Relaxed surfaces of BaS4Se3 (P3)

Miller indices refer to the conventional cell with roughly a = 13.3 Å, c = 4.4 Å. A slab's termination, or an adsorbate's site, needn't be the most stable one. Unless it was free, the lattice is the bulk crystal's, which may come from another functional.

A (10-10) slab (3 Ba, 12 S and 9 Se atoms), relaxed in r2SCAN+rVV10 with the first 8 atoms held:
24
Lattice="4.3718 0 0 0 13.2692 0 0 0 25.8175" pbc="T T F"
Ba 4.251 2.766 11.646
S 2.059 4.964 11.969
Se 1.629 9.21 12.334
S 2.021 11.398 12.476
S 2.021 1.242 13.565
S 3.655 6.986 13.985
Se 0.277 5.106 14.67
Ba 4.251 12.298 14.755
S 2.057 10.796 7.933
Se 1.573 1.812 8.493
S 2.685 3.716 8.728
Se 1.664 8.777 8.685
Se 1.461 5.207 9.874
Ba 4.256 11.431 10.027
S 2.008 0.643 10.333
S 2.841 8.525 10.577
Se 0.271 8.524 15.27
Se 1.511 2.158 15.529
S 2.07 10.904 16.465
S 3.664 4.793 16.646
S 2.691 1.047 17.063
S 3.662 8.17 17.244
Se 1.515 12.56 17.787
Se 0.272 6.32 17.914

A (11-20) slab (6 Ba, 24 S and 18 Se atoms), relaxed in r2SCAN+rVV10 with the first 27 atoms held:
48
Lattice="4.3718 0 0 0 22.9829 0 0 0 32.4084" pbc="T T F"
S 2.021 9.694 12.488
S 3.655 1.863 12.766
Se 0.277 5.796 13.464
Se 1.592 17.149 13.75
Ba 4.251 14.125 14.088
Se 1.592 20.702 14.535
Se 0.277 2.548 14.645
S 2.059 22.83 14.788
Ba 4.251 9.334 14.912
S 3.655 4.51 14.996
S 2.021 11.846 14.988
S 2.059 15.867 15.466
S 2.059 7.269 15.731
S 2.834 19.624 16.055
Ba 4.251 22.507 16.985
Se 1.629 11.704 17.176
Se 1.629 3.41 17.537
Se 1.592 8.114 17.7
S 2.834 9.97 17.874
Se 0.277 14.64 17.876
Se 1.629 19.361 17.905
S 3.655 16.61 18.223
S 2.021 1.443 18.509
S 2.834 4.88 18.69
S 2.021 21.186 19.122
S 3.655 13.355 19.4
Se 0.277 17.287 20.098
Se 1.535 9.518 7.846
S 2.028 11.602 8.273
S 2.685 8.252 9.294
Ba 4.225 10.996 10.39
Se 1.673 14.889 10.854
Se 1.518 7.958 11.186
Se 0.26 3.126 11.255
S 3.665 5.089 11.594
S 2.002 12.955 11.9
S 2.818 16.382 12.036
Se 1.663 5.621 20.46
Ba 4.259 2.654 20.645
Se 0.243 14.046 21.28
S 2.023 0.365 21.616
S 3.65 15.99 21.619
Ba 4.258 20.852 21.552
S 2.061 4.262 22.128
S 2.076 18.789 22.34
Se 1.615 0.258 23.799
Se 1.546 19.6 24.305
S 2.752 21.476 24.529

A (02-21) slab (9 Ba, 36 S and 27 Se atoms), relaxed in r2SCAN+rVV10 with the first 27 atoms held:
72
Lattice="13.2692 0 0 6.6346 14.4397 0 0 0 26.2041" pbc="T T F"
Ba 1.795 1.644 11.295
Se 11.394 9.455 11.346
S 15.148 7.769 11.379
S 11.741 7.285 11.747
S 18.662 11.868 11.701
Se 11.423 3.869 11.801
S 2.615 4.607 11.78
Se 4.583 3.652 11.92
Ba 10.503 0.305 12.314
Se 8.053 2.779 12.584
Se 17.69 10.065 12.579
S 9.573 4.389 12.919
Se 13.616 7.348 12.949
S 12.64 2.654 13.218
S 12.918 12.523 13.256
S 8.984 9.557 13.507
Se 7.268 8.254 13.912
S 4.757 2.927 14.032
Se 4.06 0.817 14.123
S 8.306 1.369 14.244
Ba 7.606 12.271 14.196
S 5.574 9.625 14.43
S 1.871 0.942 14.521
Se 14.798 12.58 14.461
Ba 15.064 4.291 14.774
Se 11.394 12.102 14.825
S 15.148 10.416 14.858
S 2.118 2.245 7.017
Se 5.384 9.199 7.428
S 2.4 0.394 7.837
S 6.765 10.86 7.818
Se 4.583 0.143 8.23
Se 11.455 0.808 8.237
Se 2.061 3.725 8.696
Ba 17.371 11.968 8.86
Se 14.721 14.24 8.942
S 9.531 1.495 9.112
S 13.327 3.538 9.53
S 4.814 8.546 9.549
S 12.919 9.841 9.78
S 19.206 14.314 9.875
Se 5.626 6.579 10.278
S 4.697 0.231 10.433
S 7.78 6.606 10.461
Ba 7.662 9.65 10.575
S 14.994 13.056 10.771
Se 14.784 9.939 10.971
Se 10.737 12.667 11.183
S 8.535 12.74 11.259
S 15.784 7.315 15.174
S 11.704 9.939 15.274
S 12.116 0.286 15.458
Se 11.282 6.366 15.481
Ba 10.483 3.028 15.613
Se 4.457 6.397 15.68
Se 7.85 5.349 16.257
Se 13.605 10.044 16.443
S 9.474 6.824 16.658
S 12.589 5.09 16.762
Se 17.582 13.477 16.872
S 6.213 1.209 16.968
S 9.012 12.205 17.07
Ba 1.569 0.668 17.534
Se 7.111 11.28 17.65
S 4.504 6.262 17.898
Ba 14.743 6.95 17.907
Se 8.01 2.045 17.955
S 1.927 3.805 18.022
S 7.583 4.22 18.173
Se 4.164 3.84 18.26
S 19.047 12.908 18.447
Se 4.707 1.156 18.571

A (10-11) slab (9 Ba, 36 S and 27 Se atoms), relaxed in r2SCAN+rVV10 with the first 26 atoms held:
72
Lattice="13.2692 0 0 -6.6346 12.295 0 0 0 27.9879" pbc="T T F"
S 1.242 2.068 11.916
Se 9.21 0.778 11.986
S 8.163 6.083 12.136
S 11.398 1.05 12.303
S 4.755 5.515 12.352
S 4.964 0.589 12.519
Se 6.288 7.07 12.824
Se -1.418 10.729 12.838
S -6.006 11.334 13.068
Se 2.051 9.704 13.228
S 6.986 3.041 13.293
Se -4.789 9.489 13.35
Ba -0.971 3.973 13.576
S 1.877 11.881 13.73
Se 8.51 4.596 13.765
Se 5.106 4.034 13.979
S 4.02 9.081 13.965
Se -0.633 7.409 14.102
S -2.938 10.163 14.383
Ba 2.766 1.067 14.682
Se 2.214 5.32 14.935
S -2.349 6.376 14.995
Ba 4.84 11.79 15.28
S 1.061 7.124 15.539
S 1.242 3.622 16.002
Se 9.21 2.332 16.072
S 8.088 4.433 8.012
Se 2.592 11.736 8.057
S 4.744 3.841 8.233
S -1.627 11.219 8.364
Se -1.683 9.086 8.536
S 4.719 12.079 8.463
Se 6.198 5.462 8.6
Se 2.177 8.197 8.843
S 7.272 10.133 8.985
S 6.954 1.408 9.284
Se 8.216 8.206 9.406
Ba -1.029 2.441 9.618
S 1.878 10.304 9.586
Se 8.448 3.035 9.692
S 3.925 7.385 9.82
Se 5.059 2.433 9.929
Se -0.63 5.937 10.095
S -3.021 8.565 10.27
Ba -3.765 11.657 10.561
Se 2.167 3.77 10.8
S -2.353 4.822 10.916
Ba 4.86 10.126 11.006
S 1.066 5.588 11.488
S 8.157 7.694 16.197
S 11.395 2.657 16.361
S 4.722 7.193 16.514
S 5.049 2.061 16.6
Se 6.307 8.733 16.869
S 0.779 0.617 17.209
Se -1.571 12.231 17.171
S 6.972 4.734 17.529
Se 2.145 11.4 17.734
Ba -0.988 5.668 17.763
S -1.336 8.853 17.807
Se 8.5 6.302 17.914
S 8.596 1.313 17.974
Se 5.11 5.781 18.192
S 4.222 10.847 18.232
Se -4.872 11.236 18.311
Ba 2.823 3.028 18.574
S -2.928 12.088 18.959
Ba 11.755 1.325 19.167
Se -2.37 8.71 19.672
S 0.098 3.619 19.923
Se 1.387 5.44 19.953
S -2.406 6.707 20.388

A (10-11) slab (9 Ba, 36 S and 27 Se atoms), relaxed in r2SCAN+rVV10 with the first 26 atoms held:
72
Lattice="13.2692 0 0 -6.6346 12.295 0 0 0 27.9879" pbc="T T F"
S 1.242 2.068 11.916
Se 9.21 0.778 11.986
S 8.163 6.083 12.136
S 11.398 1.05 12.303
S 4.755 5.515 12.352
S 4.964 0.589 12.519
Se 6.288 7.07 12.824
Se -1.418 10.729 12.838
S -6.006 11.334 13.068
Se 2.051 9.704 13.228
S 6.986 3.041 13.293
Se -4.789 9.489 13.35
Ba -0.971 3.973 13.576
S 1.877 11.881 13.73
Se 8.51 4.596 13.765
Se 5.106 4.034 13.979
S 4.02 9.081 13.965
Se -0.633 7.409 14.102
S -2.938 10.163 14.383
Ba 2.766 1.067 14.682
Se 2.214 5.32 14.935
S -2.349 6.376 14.995
Ba 4.84 11.79 15.28
S 1.061 7.124 15.539
S 1.242 3.622 16.002
Se 9.21 2.332 16.072
S 8.141 4.454 8.027
Se 2.943 11.804 8.046
S 4.808 3.865 8.218
S 5.106 11.944 8.442
S -1.585 11.151 8.469
Se 6.257 5.489 8.623
Se 2.251 8.276 8.812
Se -1.293 9.111 9.06
S 7.418 9.788 9.086
S 7.017 1.403 9.242
Se 8.594 7.982 9.419
S 2.078 10.415 9.534
Ba -1.051 2.414 9.613
Se 8.497 3.038 9.691
S 3.94 7.37 9.799
Se 5.128 2.422 9.878
Se -0.613 5.821 9.965
S -2.871 8.583 10.585
Ba -3.788 11.637 10.57
Se 2.191 3.756 10.799
S -2.354 4.849 10.897
Ba 4.939 10.064 11.034
S 1.071 5.577 11.409
S 8.16 7.685 16.2
S 11.396 2.658 16.357
S 4.724 7.184 16.512
S 5.05 2.07 16.591
Se 6.308 8.724 16.868
Se -1.549 12.237 17.149
S 0.78 0.614 17.213
S 6.968 4.722 17.522
Se 2.145 11.397 17.738
Ba -0.98 5.677 17.765
S -1.285 8.864 17.801
Se 8.497 6.289 17.914
S 8.599 1.312 17.975
Se 5.108 5.769 18.187
S 4.225 10.846 18.231
Se -4.847 11.223 18.284
Ba 2.822 3.016 18.574
S -2.908 12.078 18.934
Ba 11.743 1.33 19.165
Se -2.367 8.725 19.643
S 0.099 3.612 19.919
Se 1.394 5.427 19.955
S -2.426 6.721 20.362

A (2-1-11) slab (9 Ba, 36 S and 27 Se atoms), relaxed in r2SCAN+rVV10 with the first 27 atoms held:
72
Lattice="13.9708 0 0 -4.9333 13.0708 0 0 0 26.4157" pbc="T T F"
S 2.409 0.325 11.215
Se 9.514 3.503 11.551
S 11.347 4.787 11.656
Ba 3.035 3.553 11.9
Se 6.219 4.985 11.982
S 2.178 12.15 12.084
S 4.496 6.233 12.512
S 8.49 12.902 12.59
S 4.297 9.49 12.731
Se 4.274 11.718 12.723
S 9.901 1.807 12.885
S -2.058 9.806 13.031
Se 7.445 11.14 13.466
Se 0.125 6.175 13.665
Se 10.137 8.723 13.724
Se 5.733 1.924 13.867
S 6.773 3.889 13.856
Se 1.042 11.697 13.946
Ba 12.674 2.754 13.956
S 1.06 9.464 13.959
Ba -2.681 12.535 14.41
S 1.403 4.567 14.528
Se 3.152 9.039 14.596
S 3.778 2.303 14.865
S 8.917 10.221 14.857
Se 10.882 5.482 15.201
S -1.256 6.766 15.306
S 10.916 1.218 7.127
Se 8.817 0.885 7.298
Se 4.641 3.064 8.23
Se 6.733 11.23 8.176
Ba 1.643 1.395 8.46
S 0.844 10.206 8.466
S 8.678 12.21 8.526
S 2.821 4.166 8.773
S 2.934 7.583 9.098
Se 2.932 9.809 9.093
S 8.367 0.007 9.189
Se 7.106 7.75 9.556
S 9.223 7.491 9.848
Se -1.229 4.238 10.022
S 6.506 9.843 9.983
S 5.323 2.004 10.073
Se -0.619 13.068 10.102
Ba 11.269 0.728 10.254
S -0.299 7.538 10.288
Se -0.348 9.769 10.301
S 0.006 2.588 10.874
Se 1.791 7.112 10.946
Ba 9.712 10.359 10.856
Se 7.55 7.059 15.747
S 8.466 1.035 15.758
Ba 4.385 5.615 15.765
S 0.859 1.769 16.269
S 5.888 8.311 16.258
Se 10.575 0.617 16.372
S 5.687 11.444 16.397
S 11.245 3.774 16.534
S -0.619 11.881 16.686
Se 13.819 0.02 17.2
Se 8.082 4.137 17.435
Se -2.345 10.734 17.394
Ba 0.087 4.722 17.463
Se 7.371 0.561 17.63
S 2.488 11.398 17.646
S 8.416 6.284 17.702
Ba 3.944 1.676 17.868
S 5.972 3.96 17.98
Se 2.503 6.604 18.203
Se 4.556 10.95 18.239
S 2.842 4.416 18.41
S -3.581 12.184 18.557

A (11-21) slab (9 Ba, 36 S and 27 Se atoms), relaxed in r2SCAN+rVV10 with the first 26 atoms held:
72
Lattice="13.9708 0 0 -4.9333 13.0708 0 0 0 26.594" pbc="T T F"
Se 4.101 11.467 11.393
Ba 3.111 3.663 11.551
S 0.141 8.134 12.148
S 2.512 0.473 12.164
Se 4.714 0.449 12.505
S 0.138 2.738 12.501
Se 9.141 7.281 12.588
Se -0.895 4.701 12.708
Ba -3.973 10.666 12.692
Se 6.425 9.666 12.906
Ba 11.382 0.885 13.145
S 10.941 4.2 13.08
Se 1.611 6.809 13.171
S 3.377 8.161 13.375
S 7.143 7.656 13.529
Se -0.5 9.468 13.821
S 1.259 10.82 14.022
S 10.624 7.942 14.061
S 3.679 13.014 14.207
Se 5.223 3.544 14.329
S 7.225 11.072 14.439
S 4.999 1.324 14.53
S 3.207 4.369 14.58
Se 8.518 2.062 14.761
Se 2.733 9.488 15.043
Ba 1.743 1.684 15.201
S -1.258 6.033 7.765
Ba 3.786 5.736 7.925
S 3.94 2.54 8.356
S 1.507 10.238 8.416
Se 6.098 2.235 8.776
Se -3.356 9.441 8.775
S 1.513 4.248 8.914
Se 7.994 11.967 8.912
Se 0.414 6.235 9.131
Ba -2.497 12.825 9.162
Se 2.948 8.842 9.393
S 8.578 9.915 9.572
Ba 12.589 3.521 9.67
S 4.714 10.186 9.669
Se 6.438 5.585 10.059
Se 0.893 11.511 10.132
S -1.942 10.059 10.334
S 10.006 2.028 10.448
S 2.679 12.853 10.376
S 13.604 0.3 10.496
S 6.39 3.388 10.619
S 4.507 6.39 10.739
Se 9.734 4.078 11.208
S -3.767 11.635 15.68
S -1.103 6.086 15.877
S 12.685 0.882 16.071
Se 7.979 5.484 16.135
Se -1.623 11.537 16.253
Se 11.615 2.815 16.358
Se 5.393 8.016 16.531
Ba 8.768 8.672 16.496
S 9.516 2.235 16.756
Ba 5.135 11.975 16.802
Se 0.387 4.833 16.938
S 5.958 5.93 17.029
S 2.176 6.187 17.015
Se 6.464 0.016 17.12
Se -1.751 7.491 17.477
S 3.835 2.337 17.579
S 0.043 8.834 17.565
S 9.468 5.903 17.653
S 2.299 11.227 17.862
S 6.173 9.351 18.113
S -1.577 11.857 18.412
Se 1.577 7.616 18.582
Se 4.643 0.72 18.657

A (20-21) slab (9 Ba, 36 S and 27 Se atoms), relaxed in r2SCAN+rVV10 with the first 24 atoms held:
72
Lattice="13.2692 0 0 -6.6346 14.4397 0 0 0 25.8806" pbc="T T F"
Se 9.21 1.155 11.379
Ba 4.84 12.649 11.422
Se -0.633 8.114 11.532
S 11.398 1.506 11.606
S 4.964 1.125 11.943
S 6.986 3.696 11.992
Ba -0.971 4.67 12
Se 8.51 5.321 12.005
Se 5.106 4.842 12.369
S -2.349 7.376 12.68
Se 2.214 6.347 12.922
Se -1.418 13.589 12.86
S -6.006 14.233 12.909
S 1.061 8.247 12.991
S 8.512 0.505 13.389
S 8.163 8.934 13.5
Se 2.051 12.716 13.524
Se -4.789 12.543 13.701
Ba 2.766 2.195 13.883
S 4.755 8.45 13.869
Se 6.288 10.075 13.881
S 1.242 5.02 14.426
S 4.02 12.327 14.407
S -2.938 13.483 14.501
Se 2.641 12.645 7.578
Se -0.648 5.198 7.911
Ba 5.077 10.048 8.111
S -1.964 12.697 8.089
S 4.748 13.136 8.064
Se -2.103 10.56 8.449
Se 8.538 2.407 8.509
S 7.03 0.839 8.568
Ba 11.934 1.859 8.609
S 10.89 4.629 9.135
Se 2.25 3.474 9.225
S 1.107 5.369 9.31
Se 5.187 1.495 9.45
S 7.169 11.704 9.46
S 1.736 12.035 9.505
Se 2.104 9.841 9.716
S 8.188 6.249 10.009
S 4.779 5.729 10.344
Se 6.283 7.382 10.318
Ba -3.752 13.545 10.437
Se 8.169 10.007 10.515
S -2.888 10.398 10.512
S 1.251 2.085 10.648
S 3.987 9.633 10.841
S -1.817 4.153 14.921
Se -0.78 10.558 14.914
Ba 11.456 0.954 15.099
S 4.985 3.877 15.315
Se 9.33 3.793 15.457
S 6.99 6.382 15.507
Se 8.549 8.011 15.495
Ba -1.149 7.329 15.602
Se 5.127 7.542 15.86
S -2.558 10.09 16.062
Se 5.361 1.877 16.151
Se 1.953 8.64 16.336
S 0.826 2.486 16.379
S 0.941 10.603 16.369
S 2.601 14.369 17.096
Ba 2.728 4.843 17.187
S 6.058 13.506 17.196
Se 1.973 0.829 17.321
S 9.347 4.393 17.581
S 3.945 1.749 17.891
S 1.035 7.327 17.877
Se 4.266 13.927 18.32
Se 9.362 2.681 19.023
S 11.296 1.853 19.283

A (12-31) slab (12 Ba, 48 S and 36 Se atoms), relaxed in r2SCAN+rVV10 with the first 41 atoms held:
96
Lattice="13.9708 0 0 3.5653 15.4858 0 0 0 27.8121" pbc="T T F"
S 7.888 8.476 11.8
Ba 1.743 1.9 11.918
S 9.573 3.522 11.92
Se 6.405 6.867 11.932
S 4.407 7.879 11.893
Ba 5.893 10.875 11.856
S 4.999 1.148 12.034
S 6.078 14.119 12.048
Ba 14.947 15.181 11.986
S 3.121 12.658 12.055
S 11.126 12.181 12.154
Se 8.279 14.433 12.184
S 1.839 4.992 12.261
Se 12.845 7.259 12.571
Se 16.292 10.745 12.87
Se 3.855 4.481 12.955
S 12.741 2.489 13.106
S 8.612 0.384 13.228
Se 9.367 11.541 13.362
Se 12.6 12.701 13.75
S 10.008 9.519 14.062
Se 10.34 6.121 14.405
S 13.244 10.685 14.446
Se 7.15 4.395 14.496
S 6.52 11.259 14.881
Ba 4.525 13.658 14.938
Ba 14.345 4.684 14.999
S 8.205 6.305 15.001
Se 5.037 9.65 15.013
S 3.039 10.663 14.974
S 1.144 1.417 15.129
Ba 10.014 2.479 15.067
S 3.631 3.931 15.115
S 15.724 15.441 15.136
S 9.758 14.965 15.235
Se 3.346 1.731 15.265
S 14.442 7.776 15.342
Se 11.477 10.043 15.653
Se 2.487 7.265 16.036
Se 14.924 13.528 15.952
S 11.373 5.272 16.187
Se 16.8 15.285 7.836
S 9.925 13.306 7.89
S 1.78 5.642 8.006
Se 13.366 14.188 8.339
S 5.807 5.272 8.41
S 9.301 5.695 8.431
S 11.208 0.414 8.558
Se 7.688 4.319 8.683
Ba 7.245 8.048 8.843
S 4.486 9.863 8.996
S 7.305 11.223 8.998
Ba 7.231 14.41 9.036
S 3.247 1.991 9.134
S 12.504 9.37 9.069
Ba 16.243 12.142 9.076
S 14.14 2.86 9.23
Se 9.434 11.829 9.376
Se 14.462 4.946 9.457
S 3.943 14.742 9.671
Se 3.607 7.994 9.814
Se 5.29 1.744 9.907
Se 10.712 8.767 10.24
S 13.528 13.038 10.208
Se 13.933 9.914 10.679
S 11.384 6.752 10.953
Se 11.703 3.277 11.288
Se 8.585 1.574 11.385
S 14.625 7.898 11.387
S 7.209 3.138 16.278
Se 8.032 14.332 16.48
Se 7.779 0.022 16.81
S 8.658 12.294 17.163
Se 5.747 6.93 17.52
S 11.913 13.446 17.466
Se 9.091 8.483 17.744
Ba 13.262 1.136 18.005
Ba 12.962 7.389 18.045
S 15.704 13.423 18.039
S 5.09 14.364 17.965
S 10.682 2.798 18.121
S 14.075 4.254 18.075
Ba 8.696 5.183 18.121
Se 3.818 12.586 18.071
S 4.634 2.814 18.165
S 6.938 8.71 18.196
S 2.214 7.858 18.266
Se 15.649 10.006 18.35
S 13.5 10.315 18.46
Se 10.036 0.773 18.706
Se 10.192 12.777 18.675
Se 2.857 1.935 19.194
S 4.853 6.025 19.346
S 10.095 7.595 19.485
Se 5.697 4.012 19.703
Se 1.351 3.621 19.786

A (21-31) slab (12 Ba, 48 S and 36 Se atoms), relaxed in r2SCAN+rVV10 with the first 37 atoms held:
96
Lattice="13.9708 0 0 -3.5653 15.4858 0 0 0 28.1039" pbc="T T F"
Se 5.182 12.171 12.02
Ba 0.408 4.864 12.107
Se 3.98 5.886 12.08
Se 1.888 13.713 12.09
S 7.028 7.46 12.18
S 3.263 7.987 12.211
S 12.826 1.942 12.272
Ba 8.663 14.184 12.428
S 7.199 11.429 12.458
Se 10.625 2.046 12.599
S -0.219 7.834 12.796
Se 10.905 6.294 12.922
S -2.336 15.307 13.134
Ba 3.957 1.773 13.323
S 9.147 5.028 13.437
Se -1.303 13.448 13.798
S 3.18 4.881 13.901
S 0.832 14.022 14.041
S 6.727 2.939 14.133
Se 7.673 6.563 14.115
S 11.633 9.979 14.062
Se 2.633 10.912 14.289
Se 10.163 11.508 14.744
S 10.34 1.673 14.772
Se 6.551 14.955 15.101
Se 6.821 1.01 15.171
Ba 1.776 7.647 15.188
Se 5.348 8.669 15.161
S 8.396 10.243 15.261
S 4.631 10.77 15.293
S 0.224 4.726 15.353
Ba 13.596 1.482 15.509
S 8.567 14.212 15.539
Se 11.993 4.829 15.68
S 1.149 10.617 15.877
Se -1.697 9.078 16.003
S 2.598 2.605 16.215
S 8.966 4.514 7.902
Se 0.064 5.02 8.014
S 4.283 11.734 7.967
Se 4.005 9.644 8.188
Se 7.484 6.028 8.528
S 1.141 12.81 8.543
Se 0.431 10.817 8.819
S 5.77 4.753 9.109
S 1.996 5.032 9.137
Se 4.783 0.587 9.167
Ba 12.857 2.078 9.173
Se 2.951 2.944 9.215
S 7.911 14.678 9.237
S 5.565 8.782 9.394
Ba 7.126 11.495 9.389
S 12.485 5.042 9.586
Se 5.732 14.904 9.606
Se 9.674 3.667 9.841
S 10.196 12.576 9.988
S 7.912 2.4 10.381
Ba -1.036 14.089 10.409
Se 11.182 10.634 10.51
S 1.695 1.926 10.76
S -0.636 10.894 10.844
S 10.259 7.226 11.003
S 5.744 0.27 11.113
Se 6.428 3.909 11.062
Se 1.277 8.136 11.221
Se 8.789 8.746 11.691
S 5.457 14.401 11.754
Ba 5.285 4.536 16.367
S 10.516 7.802 16.516
Se 3.648 0.762 16.923
S 4.529 7.613 16.924
S 5.784 1.344 17.124
S -0.949 12.913 17.122
S 8.12 5.723 17.16
Se 9.055 9.339 17.191
Se 3.898 13.614 17.517
Se -2.474 14.423 17.792
S 11.683 4.469 17.854
Se 8.187 3.729 18.063
Se 11.578 2.27 18.258
S 1.708 7.612 18.343
Ba 3.117 10.503 18.333
Se 6.465 11.154 18.301
S 10.184 12.613 18.31
Ba 0.96 4.627 18.47
Se -0.491 7.495 18.472
S 5.896 13.285 18.501
S -0.308 1.707 18.636
Se -0.463 11.974 18.993
S 2.351 13.417 19.025
S 4.017 5.317 19.282
Ba 6.546 7.273 19.284
S 11.237 11.809 19.779
Se 5.042 3.437 19.883
S 7.194 3.931 20.064
S 5.72 10.091 20.104

A (01-11) slab (9 Ba, 36 S and 27 Se atoms), relaxed in r2SCAN+rVV10 with the first 28 atoms held:
72
Lattice="13.2692 0 0 6.6346 12.295 0 0 0 29.237" pbc="T T F"
Se 7.268 7.573 12.28
S 8.984 8.938 12.261
Ba 10.503 1.956 12.584
S 12.918 11.853 12.859
Se 11.423 5.519 13.101
Se 4.583 5.277 13.153
S 5.574 8.741 13.165
S 15.884 6.233 13.29
Se 8.053 4.252 13.544
Ba 7.606 11.345 13.69
S 15.148 9.379 13.8
S 11.741 8.811 14.016
Se 14.798 11.567 14.031
S 12.64 3.953 14.117
Se 11.394 11.005 14.245
S 9.573 5.702 14.321
Se 4.06 1.935 14.464
S 8.306 2.43 14.737
S 1.871 1.942 14.882
S 4.757 3.984 14.975
Se 13.616 8.531 15.186
S 12.027 0.924 15.269
Se 17.69 11.242 15.601
Ba 15.064 5.083 16.072
S 8.984 10.492 16.347
Se 7.268 9.127 16.366
Ba 10.503 3.511 16.67
S 6.284 1.113 16.945
Se 12.838 0.664 5.921
S 6.855 11.338 7.319
Ba 1.677 1.746 8.023
Ba 10.81 0.28 8.327
S 12.911 10.311 8.811
Se 4.486 3.662 8.949
S 2.483 4.543 9.117
Se 10.722 3.419 9.307
S 15.132 7.826 9.699
Ba 7.493 9.831 9.756
S 8.974 2.174 9.877
S 11.763 7.267 9.915
Se 14.767 10.008 9.994
S 12.551 2.302 10.055
Se 11.356 9.436 10.178
Se 4.009 0.346 10.252
S 1.857 0.375 10.833
S 4.779 2.387 10.757
Se 13.633 6.972 11.107
S 18.571 11.601 11.144
Se 17.716 9.561 11.417
Ba 15.098 3.51 12.074
Se 4.556 6.846 16.802
S 15.951 7.874 17.171
S 5.607 10.322 17.246
Se 10.736 6.798 17.432
Ba 1.189 0.622 17.915
S 12.482 5.559 17.883
S 15.179 10.95 17.858
Se 8.149 0.853 18.128
S 11.778 10.364 18.083
Se 3.928 3.493 18.201
Se 4.756 0.25 18.375
S 4.872 5.484 18.571
S 15.081 3.586 18.795
Se 13.656 10.04 19.183
S 9.5 6.676 19.282
Se 11.204 0.53 19.431
Se 8.704 4.615 19.457
S 11.67 2.717 19.709
Se 7.414 10.718 20.336
S 9.061 12.086 20.561
S 10.158 3.584 20.802
S 18.814 11.7 21.085

A (21-31) slab (12 Ba, 48 S and 36 Se atoms), relaxed in r2SCAN+rVV10 with the first 36 atoms held:
96
Lattice="13.9708 0 0 -3.5653 15.4858 0 0 0 27.9127" pbc="T T F"
S -3.121 14.8 11.748
S 8.897 4.413 11.91
S -1.904 8.456 11.889
Se 4.936 0.996 11.962
S 0.425 12.858 11.98
Se -0.103 5.345 12.137
Se 7.427 5.942 12.592
S 4.038 11.592 12.62
Se 3.814 9.388 12.948
Ba 13.011 2.081 13.035
Se 2.612 3.103 13.008
Se 0.52 10.929 13.018
S 5.66 4.676 13.109
S 1.895 5.203 13.14
S 7.893 14.645 13.201
S 5.831 8.646 13.386
Ba 7.295 11.401 13.357
Se 5.691 14.748 13.527
S 12.384 5.05 13.724
Se 9.537 3.511 13.85
S 10.267 12.524 14.062
Ba -0.976 14.476 14.251
S 7.779 2.244 14.365
Se 11.3 10.664 14.726
S 1.812 2.097 14.829
Se 6.305 3.779 15.043
S 10.265 7.196 14.991
S -0.536 11.239 14.97
S 5.359 0.156 15.062
Se 1.265 8.128 15.218
Se 8.795 8.725 15.673
S 5.406 14.376 15.701
Se 5.182 12.171 16.029
Ba 0.408 4.864 16.116
Se 3.98 5.886 16.09
Se 1.888 13.713 16.1
Se 6.47 7.106 7.318
S 6.565 9.324 7.303
Se -2.318 12.307 7.426
Ba 9.455 9.048 8.083
S -1.092 9.362 8.487
S -0.649 11.471 8.571
S 9.858 12.18 8.704
S 7.559 1.5 8.826
S 8.02 6.492 8.778
Se 12.541 2.427 8.952
S 2.621 8.123 9.077
Se 6.096 3.087 9.398
Se 2.586 6.03 9.532
Se 1.244 0.201 9.877
S 0.586 2.321 9.914
S 4.376 1.8 9.963
Ba 8.145 14.67 10.008
Se -0.334 8.288 10.24
Ba 5.726 8.413 10.201
S 4.483 5.463 10.321
S 6.732 11.832 10.296
Se 4.524 11.991 10.487
S 11.084 2.151 10.57
Se 8.19 0.691 10.789
S 8.87 9.626 11.061
Se 10.05 7.747 11.304
Ba -2.389 11.572 11.349
S 2.865 14.919 11.362
S 12.775 1.914 16.214
S 7.036 7.459 16.244
S 3.247 7.973 16.271
Ba 8.674 14.273 16.492
Se 10.566 1.999 16.565
S 7.146 11.169 16.562
S -0.282 7.824 16.741
Se 11.036 6.226 16.92
Ba 4.119 1.879 17.246
S -2.332 15.375 17.163
S 9.207 5.032 17.446
S 3.126 4.875 17.85
Se -1.332 13.518 17.913
S 6.874 2.89 17.967
Se 1.707 10.57 17.974
S 0.82 14.152 18.041
Se 7.743 6.542 18.124
S 11.12 9.965 18.091
Se 6.986 0.777 18.306
S 7.694 10.969 18.57
Se 9.787 11.731 18.67
S 10.274 1.743 18.751
S 3.629 10.77 18.972
Ba 1.665 7.476 19.157
Se 6.51 15.037 19.161
Ba 13.358 1.833 19.321
S 0.384 4.665 19.281
Se 12.115 4.733 19.368
S 0.098 11.066 19.646
S 8.604 14.444 19.616
Se 4.447 8.912 19.776
Se -1.532 9.601 19.814
